Relaxed structures from a DFT study of interstitial Al in Al3Zr (I4/mmm)

They can include metastable forms and reference structures, such as a clean host or a free molecule. Learned potentials proposed many of the starting structures, and made any amorphous part.

A periodic cell (96 Al and 32 Zr atoms), relaxed in r2SCAN:
128
Lattice="8.0032 -8.0032 0 -8.0032 -8.0032 0 0 0 -17.2244" pbc="T T T"
Zr 0 -12.005 -15.179
Zr -4.002 -8.003 -15.179
Zr 0 -8.003 -15.179
Zr 4.002 -8.003 -15.179
Zr -4.002 -4.002 -15.179
Zr 0 -4.002 -15.179
Zr 4.002 -4.002 -15.179
Zr 0 0 -15.179
Al -2.001 -10.004 -15.057
Al 2.001 -10.004 -15.057
Al -6.002 -6.002 -15.057
Al -2.001 -6.002 -15.057
Al 2.001 -6.002 -15.057
Al 6.002 -6.002 -15.057
Al -2.001 -2.001 -15.057
Al 2.001 -2.001 -15.057
Al 0 -14.006 -12.918
Al -2.001 -12.005 -12.918
Al 2.001 -12.005 -12.918
Al -4.002 -10.004 -12.918
Al 0 -10.004 -12.918
Al 4.002 -10.004 -12.918
Al -6.002 -8.003 -12.918
Al -2.001 -8.003 -12.918
Al 2.001 -8.003 -12.918
Al 6.002 -8.003 -12.918
Al -4.002 -6.002 -12.918
Al 0 -6.002 -12.918
Al 4.002 -6.002 -12.918
Al -2.001 -4.002 -12.918
Al 2.001 -4.002 -12.918
Al 0 -2.001 -12.918
Al 0 -12.005 -10.78
Al -4.002 -8.003 -10.78
Al 0 -8.003 -10.78
Al 4.002 -8.003 -10.78
Al -4.002 -4.002 -10.78
Al 0 -4.002 -10.78
Al 4.002 -4.002 -10.78
Al 0 0 -10.78
Zr -2.001 -10.004 -10.657
Zr 2.001 -10.004 -10.657
Zr -6.002 -6.002 -10.657
Zr -2.001 -6.002 -10.657
Zr 2.001 -6.002 -10.657
Zr 6.002 -6.002 -10.657
Zr -2.001 -2.001 -10.657
Zr 2.001 -2.001 -10.657
Al 0 -14.006 -8.612
Al -2.001 -12.005 -8.612
Al 2.001 -12.005 -8.612
Al -4.002 -10.004 -8.612
Al 0 -10.004 -8.612
Al 4.002 -10.004 -8.612
Al -6.002 -8.003 -8.612
Al -2.001 -8.003 -8.612
Al 2.001 -8.003 -8.612
Al 6.002 -8.003 -8.612
Al -4.002 -6.002 -8.612
Al 0 -6.002 -8.612
Al 4.002 -6.002 -8.612
Al -2.001 -4.002 -8.612
Al 2.001 -4.002 -8.612
Al 0 -2.001 -8.612
Zr -2.001 -10.004 -6.567
Zr 2.001 -10.004 -6.567
Zr -6.002 -6.002 -6.567
Zr -2.001 -6.002 -6.567
Zr 2.001 -6.002 -6.567
Zr 6.002 -6.002 -6.567
Zr -2.001 -2.001 -6.567
Zr 2.001 -2.001 -6.567
Al 0 -12.005 -6.445
Al -4.002 -8.003 -6.445
Al 0 -8.003 -6.445
Al 4.002 -8.003 -6.445
Al -4.002 -4.002 -6.445
Al 0 -4.002 -6.445
Al 4.002 -4.002 -6.445
Al 0 0 -6.445
Al 0 -14.006 -4.306
Al -2.001 -12.005 -4.306
Al 2.001 -12.005 -4.306
Al -4.002 -10.004 -4.306
Al 0 -10.004 -4.306
Al 4.002 -10.004 -4.306
Al -6.002 -8.003 -4.306
Al -2.001 -8.003 -4.306
Al 2.001 -8.003 -4.306
Al 6.002 -8.003 -4.306
Al -4.002 -6.002 -4.306
Al 0 -6.002 -4.306
Al 4.002 -6.002 -4.306
Al -2.001 -4.002 -4.306
Al 2.001 -4.002 -4.306
Al 0 -2.001 -4.306
Al -2.001 -10.004 -2.167
Al 2.001 -10.004 -2.167
Al -6.002 -6.002 -2.167
Al -2.001 -6.002 -2.167
Al 2.001 -6.002 -2.167
Al 6.002 -6.002 -2.167
Al -2.001 -2.001 -2.167
Al 2.001 -2.001 -2.167
Zr 0 -12.005 -2.045
Zr -4.002 -8.003 -2.045
Zr 0 -8.003 -2.045
Zr 4.002 -8.003 -2.045
Zr -4.002 -4.002 -2.045
Zr 0 -4.002 -2.045
Zr 4.002 -4.002 -2.045
Zr 0 0 -2.045
Al 0 -14.006 0
Al -2.001 -12.005 0
Al 2.001 -12.005 0
Al -4.002 -10.004 0
Al 0 -10.004 0
Al 4.002 -10.004 0
Al -6.002 -8.003 0
Al -2.001 -8.003 0
Al 2.001 -8.003 0
Al 6.002 -8.003 0
Al -4.002 -6.002 0
Al 0 -6.002 0
Al 4.002 -6.002 0
Al -2.001 -4.002 0
Al 2.001 -4.002 0
Al 0 -2.001 0

A periodic cell (97 Al and 32 Zr atoms), relaxed in r2SCAN:
129
Lattice="8.0032 -8.0032 0 -8.0032 -8.0032 0 0 0 -17.2244" pbc="T T T"
Al 0 -13.997 -17.218
Al -1.992 -12.004 -17.218
Al 1.993 -12.004 -17.218
Al -4.001 -10.002 -17.204
Al 0 -10.012 -17.218
Al 4.002 -10.002 -17.204
Al -6.001 -8.002 -17.204
Al -2.002 -8.003 -17.204
Al 2.002 -8.003 -17.204
Al 6.002 -8.002 -17.204
Al -4.001 -6.003 -17.204
Al 0 -5.996 -17.205
Al 4.002 -6.003 -17.204
Al -1.994 -4.001 -17.205
Al 1.995 -4.001 -17.205
Al 0 -2.006 -17.205
Zr -4 -12.004 -15.174
Zr 0 -12.004 -15.171
Zr -8.003 -8.002 -15.173
Zr -4.001 -8.003 -15.174
Zr 0 -8.004 -15.173
Zr 4.002 -8.003 -15.174
Zr -4.002 -4.001 -15.173
Zr 0 -4.001 -15.168
Al -1.999 -14.004 -15.056
Al 2 -14.004 -15.057
Al -1.999 -10.005 -15.057
Al 2 -10.005 -15.056
Al -2 -6.001 -15.05
Al 2.001 -6.001 -15.05
Al -2 -2.001 -15.05
Al 2.001 -2.001 -15.05
Al 0 -13.997 -12.928
Al -1.992 -12.004 -12.928
Al 1.993 -12.004 -12.928
Al -4.003 -9.999 -12.928
Al 0 -10.012 -12.928
Al 4.004 -9.999 -12.928
Al -5.997 -8.005 -12.928
Al -2.005 -8.001 -12.928
Al 2.006 -8.001 -12.928
Al 5.998 -8.004 -12.928
Al -3.999 -6.006 -12.928
Al 0 -5.993 -12.925
Al 4 -6.006 -12.928
Al -1.991 -4.001 -12.925
Al 1.992 -4.001 -12.925
Al 0 -2.009 -12.925
Al 0 -7.984 -10.857
Al -3.982 -4.001 -10.857
Al 3.983 -4.001 -10.857
Al 0.001 -0.018 -10.857
Al -4.001 -8.003 -10.793
Al 4.002 -8.003 -10.793
Al 0 -4.001 -10.777
Al 0 -12.004 -10.715
Zr -2.014 -9.99 -10.693
Zr 2.015 -9.99 -10.693
Zr -5.988 -6.016 -10.693
Zr -1.999 -6 -10.666
Zr 1.999 -6 -10.665
Zr 5.989 -6.016 -10.693
Zr -1.999 -2.002 -10.665
Zr 1.999 -2.002 -10.666
Al 0 -14.225 -8.717
Al -2.221 -12.004 -8.717
Al 2.221 -12.004 -8.717
Al 0 -9.783 -8.717
Al -4.006 -9.975 -8.611
Al 4.007 -9.975 -8.611
Al -5.974 -8.008 -8.611
Al -2.029 -7.998 -8.611
Al 2.03 -7.998 -8.611
Al 5.974 -8.008 -8.611
Al -3.996 -6.03 -8.611
Al 0 -6.017 -8.617
Al 3.997 -6.03 -8.611
Al -2.016 -4.001 -8.617
Al 2.016 -4.001 -8.617
Al 0 -1.985 -8.617
Al 0 -12.004 -7.528
Zr -1.997 -5.999 -6.559
Zr 1.998 -5.999 -6.559
Zr -1.997 -2.003 -6.559
Zr 1.998 -2.003 -6.559
Zr -1.94 -13.945 -6.549
Zr 1.941 -13.945 -6.549
Zr -1.94 -10.064 -6.549
Zr 1.941 -10.064 -6.549
Al -4.001 -8.003 -6.472
Al 0 -7.982 -6.472
Al 4.002 -8.003 -6.472
Al -3.981 -4.001 -6.472
Al 3.982 -4.001 -6.472
Al 0 -0.02 -6.472
Al 0 -4.001 -6.447
Al 0 -12.004 -5.157
Al -4.027 -9.966 -4.295
Al 4.028 -9.966 -4.295
Al -5.964 -8.029 -4.295
Al -2.038 -7.977 -4.295
Al 2.038 -7.977 -4.295
Al 5.965 -8.028 -4.295
Al -3.975 -6.039 -4.295
Al 0 -6 -4.298
Al 3.976 -6.039 -4.295
Al -1.998 -4.001 -4.298
Al 1.999 -4.001 -4.298
Al 0 -2.003 -4.298
Al 0.001 -14.292 -4.197
Al -2.287 -12.004 -4.197
Al 2.288 -12.004 -4.197
Al 0 -9.717 -4.197
Zr 0.001 -12.004 -2.099
Al -2.013 -9.991 -2.108
Al 2.014 -9.99 -2.108
Al -5.989 -6.015 -2.108
Al -1.999 -6 -2.14
Al 2 -6 -2.14
Al 5.99 -6.015 -2.108
Al -1.999 -2.001 -2.14
Al 2 -2.002 -2.14
Zr -4.001 -8.003 -2.024
Zr 0 -7.986 -2.014
Zr 4.002 -8.003 -2.024
Zr -3.984 -4.001 -2.014
Zr 0 -4.001 -2.035
Zr 3.985 -4.001 -2.014
Zr 0 -0.016 -2.014

A periodic cell (97 Al and 32 Zr atoms), relaxed in r2SCAN:
129
Lattice="8.0032 -8.0032 0 -8.0032 -8.0032 0 0 0 -17.2244" pbc="T T T"
Al 0 -13.982 -17.211
Al -1.992 -11.99 -17.211
Al 1.993 -11.99 -17.211
Al 0 -9.998 -17.211
Zr -4.001 -7.988 -15.18
Zr 0 -7.971 -15.191
Zr 4.002 -7.988 -15.18
Zr -3.984 -3.987 -15.191
Zr 0 -3.987 -15.169
Zr 3.985 -3.987 -15.191
Zr 0 -0.002 -15.191
Zr 0 -11.99 -15.105
Al -6.003 -9.991 -15.064
Al -2.013 -9.976 -15.097
Al 2.014 -9.976 -15.097
Al 6.004 -9.991 -15.064
Al -5.989 -6 -15.097
Al -1.999 -5.986 -15.064
Al 2 -5.986 -15.064
Al 5.99 -6 -15.097
Al 0.001 -14.277 -13.007
Al -2.287 -11.99 -13.007
Al 2.288 -11.99 -13.007
Al 0 -9.703 -13.007
Al -4.027 -9.952 -12.909
Al 4.028 -9.952 -12.909
Al -5.965 -8.014 -12.909
Al -2.038 -7.963 -12.909
Al 2.039 -7.963 -12.909
Al 5.965 -8.014 -12.909
Al -3.975 -6.025 -12.909
Al 0 -5.985 -12.906
Al 3.976 -6.025 -12.909
Al -1.998 -3.987 -12.906
Al 1.999 -3.987 -12.906
Al 0 -1.988 -12.906
Al 0 -11.99 -12.047
Al 0 -3.987 -10.758
Zr -1.94 -13.931 -10.656
Zr 1.941 -13.931 -10.656
Zr -1.94 -10.05 -10.656
Zr 1.941 -10.049 -10.656
Al -4.001 -7.988 -10.732
Al 0 -7.968 -10.733
Al 4.002 -7.988 -10.732
Al -3.981 -3.987 -10.733
Al 3.982 -3.987 -10.733
Al 0 -0.006 -10.733
Zr -6.005 -9.992 -10.646
Zr 6.006 -9.992 -10.646
Zr -1.997 -5.984 -10.646
Zr 1.998 -5.984 -10.646
Al 0 -11.99 -9.676
Al -4.006 -9.961 -8.593
Al 4.007 -9.961 -8.593
Al -5.974 -7.993 -8.593
Al -2.029 -7.984 -8.593
Al 2.03 -7.984 -8.593
Al 5.974 -7.993 -8.593
Al -3.996 -6.016 -8.593
Al 0 -6.003 -8.588
Al 3.997 -6.016 -8.593
Al -2.016 -3.987 -8.588
Al 2.017 -3.987 -8.588
Al 0 -1.971 -8.588
Al 0 -14.211 -8.487
Al -2.221 -11.99 -8.487
Al 2.222 -11.99 -8.487
Al 0 -9.769 -8.487
Al 0.001 -11.99 -6.491
Zr -6.004 -9.991 -6.539
Zr -2.014 -9.975 -6.511
Zr 2.015 -9.975 -6.511
Zr 6.005 -9.991 -6.539
Zr -5.988 -6.001 -6.511
Zr -1.998 -5.986 -6.539
Zr 1.999 -5.986 -6.539
Zr 5.989 -6.001 -6.511
Al -4.001 -7.988 -6.412
Al 4.002 -7.988 -6.412
Al 0 -3.987 -6.427
Al 0 -7.969 -6.347
Al -3.982 -3.987 -6.347
Al 3.983 -3.987 -6.347
Al 0 -0.004 -6.347
Al 0 -13.983 -4.277
Al -1.992 -11.99 -4.277
Al 1.993 -11.99 -4.277
Al -4.003 -9.985 -4.277
Al 0 -9.997 -4.277
Al 4.004 -9.985 -4.277
Al -5.997 -7.99 -4.277
Al -2.005 -7.987 -4.277
Al 2.006 -7.987 -4.277
Al 5.998 -7.99 -4.277
Al -3.999 -5.992 -4.277
Al 0 -5.979 -4.28
Al 4 -5.992 -4.277
Al -1.991 -3.987 -4.28
Al 1.992 -3.987 -4.28
Al 0 -1.995 -4.28
Al -6.002 -9.99 -2.155
Al 6.003 -9.99 -2.155
Al -2 -5.987 -2.155
Al 2.001 -5.987 -2.155
Al -1.999 -13.99 -2.148
Al 2 -13.99 -2.148
Al -1.999 -9.99 -2.148
Al 2 -9.99 -2.148
Zr 0 -15.99 -2.031
Zr -4 -11.99 -2.031
Zr 0 -11.99 -2.034
Zr 4.001 -11.99 -2.031
Zr -4.001 -7.988 -2.031
Zr 0 -7.989 -2.031
Zr 4.002 -7.988 -2.031
Zr 0 -3.987 -2.037
Al -4.001 -9.988 0
Al 4.002 -9.988 0
Al -6.001 -7.988 0
Al -2.002 -7.989 0
Al 2.002 -7.989 0
Al 6.002 -7.988 0
Al -4.001 -5.989 0
Al 0 -5.981 0
Al 4.002 -5.989 0
Al -1.994 -3.987 0
Al 1.995 -3.987 0
Al 0 -1.992 0
